Relaxed crystal structures

TiPd8 (I4/mmm), relaxed in r2SCAN:
{"group": "I4/mmm", "cell": {"a": 8.285, "c": 3.889}, "sites": [["Ti", "2a", 0, 0, 0], ["Pd", "8h", 0.3366, 0.3366, 0], ["Pd", "8i", 0.3294, 0, 0]]}

TiPd5In4 (Cmmm), relaxed in r2SCAN:
{"group": "Cmmm", "cell": {"a": 4.614, "b": 23.125, "c": 3.207}, "sites": [["Ti", "2a", 0, 0, 0], ["In", "4i", 0, 0.401, 0], ["In", "4i", 0, 0.197, 0], ["Pd", "2c", 0.5, 0, 0.5], ["Pd", "4j", 0, 0.0918, 0.5], ["Pd", "4j", 0, 0.2973, 0.5]]}

Mg4TiPd5 (Cmmm), relaxed in r2SCAN:
{"group": "Cmmm", "cell": {"a": 4.57, "b": 22.816, "c": 3.02}, "sites": [["Ti", "2a", 0, 0, 0], ["Mg", "4i", 0, 0.3987, 0], ["Mg", "4i", 0, 0.1994, 0], ["Pd", "2c", 0.5, 0, 0.5], ["Pd", "4j", 0, 0.0953, 0.5], ["Pd", "4j", 0, 0.2991, 0.5]]}

TiPd3Zn2 (P2/m), relaxed in r2SCAN:
{"group": "P2/m", "cell": {"a": 4.507, "b": 2.917, "c": 6.693, "beta": 99.34}, "sites": [["Ti", "1a", 0, 0, 0], ["Pd", "1e", 0.5, 0.5, 0], ["Zn", "2m", 0.6488, 0, 0.3316], ["Pd", "2n", 0.1519, 0.5, 0.3334]]}

TiPd4Zn3 (P21/m), relaxed in r2SCAN:
{"group": "P2_1/m", "cell": {"a": 4.524, "b": 5.704, "c": 9.05, "beta": 101.79}, "sites": [["Ti", "2e", 0.2451, 0.25, 0.1277], ["Zn", "2e", 0.7494, 0.25, 0.8754], ["Zn", "2e", 0.7627, 0.25, 0.3755], ["Zn", "2e", 0.2423, 0.25, 0.623], ["Pd", "4f", 0.7484, -0.0007, 0.126], ["Pd", "4f", 0.2605, -0.0008, 0.3741]]}

TiPd4Zn3 (P21), relaxed in r2SCAN:
{"group": "P2_1", "cell": {"a": 4.789, "b": 5.459, "c": 9.427, "beta": 110.46}, "sites": [["Ti", "2a", 0.233, 0.25, 0.1083], ["Pd", "2a", 0.7498, 0.2544, 0.8714], ["Pd", "2a", 0.7535, 0.0095, 0.1311], ["Pd", "2a", 0.7565, 0.5026, 0.1352], ["Zn", "2a", 0.7594, 0.2639, 0.3771], ["Zn", "2a", 0.2468, 0.2755, 0.6295], ["Pd", "2a", 0.2751, 0.0332, 0.3886], ["Zn", "2a", 0.2468, 0.5261, 0.3709]]}

TiPd3Cu2 (P-3m1), relaxed in r2SCAN:
{"group": "P-3m1", "cell": {"a": 5.43, "c": 13.022}, "sites": [["Ti", "2d", "1/3", "2/3", 0.0989], ["Pd", "6i", 0.8326, 0.1674, 0.0865], ["Ti", "2c", 0, 0, 0.2494], ["Pd", "6i", 0.4998, 0.5002, 0.2636], ["Cu", "2d", "1/3", "2/3", 0.571], ["Cu", "6i", 0.1625, 0.8375, 0.4243]]}

TiPd4In3 (Pmmn), relaxed in r2SCAN:
{"group": "Pmmn", "origin": 1, "cell": {"a": 4.523, "b": 6.632, "c": 9.04}, "sites": [["Ti", "2a", 0, 0, 0.1212], ["In", "2b", 0, 0.5, 0.1251], ["In", "2a", 0, 0, 0.6292], ["In", "2b", 0, 0.5, 0.6278], ["Pd", "4e", 0, 0.2403, 0.3673], ["Pd", "4e", 0, 0.262, 0.8813]]}

TiPd4Zn3 (Im-3m), relaxed in r2SCAN:
{"group": "Im-3m", "cell": {"a": 6.13}, "sites": [["Ti", "2a", 0, 0, 0], ["Pd", "8c", 0.25, 0.25, 0.25], ["Zn", "6b", 0, 0.5, 0.5]]}

TiPd8Zn7 (P4/mmm), relaxed in r2SCAN:
{"group": "P4/mmm", "cell": {"a": 5.75, "c": 6.831}, "sites": [["Ti", "1a", 0, 0, 0], ["Zn", "1b", 0, 0, 0.5], ["Zn", "1c", 0.5, 0.5, 0], ["Zn", "1d", 0.5, 0.5, 0.5], ["Zn", "2f", 0, 0.5, 0], ["Zn", "2e", 0, 0.5, 0.5], ["Pd", "8r", 0.2503, 0.2503, 0.2499]]}
